Fe2NiAl2B2 (Cmmm)

Fe2NiAl2B2 was derived from Mn2CoAl2B2 (Cmmm; itself a constructed crystal) by replacing Co by Ni, then replacing Mn by Fe.

Method
The geometry is from PBEsol (VASP, 520 eV cutoff) under symmetry constraints. Single-point runs followed with r2SCAN (VASP). Values from the machine-learned potential SevenNet-l3i5 follow a separate relaxation.

Computing times, on virtual CPUs of a shared AMD EPYC server
Method | k-points | One run
PBEsol (VASP) | 13×13×13 | 4.2 min on 8 CPUs
r2SCAN (VASP) | 13×13×13 | 9.9 min on 16 CPUs
SevenNet-l3i5 | n/a | under 1 s on 1 CPU
One run is the wall time to compute the 7-atom cell from scratch, at fixed geometry with those k-points, plus any analysis of its bands, orbitals and charges, which differs between methods.

The density of states is a broadened average over interpolated bands, and can be 20% or more from the value at the Fermi level itself. Bulk Fe2NiAl2B2 was computed with parallel spins. At its relaxed geometry under PBEsol, one antiparallel start ends about 75 meV per magnetic atom higher, and no other order was tried.

Properties
Property | PBEsol | SevenNet-l3i5 | r2SCAN
Formation energy (eV/atom) | −0.522 | −0.525 | n/a
Spin moment per atom (μB) | 0.27 | n/a | 0.44
Volume per atom (Å³) | 9.68 | 10.06 | n/a
Bulk modulus (GPa) | n/a | 166 | n/a
Density of states at E_F (states/eV per atom) | 0.50 | n/a | 0.34

It has no band gap in PBEsol, and the states at the Fermi level are mainly Fe d.

Stability
At 0 K, SevenNet-l3i5 finds no imaginary vibration in a supercell of 28 atoms.

Structure
Orthorhombic, Cmmm (No. 65), with a = 2.879 Å, b = 16.853 Å, c = 2.795 Å
B 4j (0, 0.2794, 1/2)
Al 4j (0, 0.4150, 1/2)
Fe 4i (0, 0.1832, 0)
Ni 2a (0, 0, 0)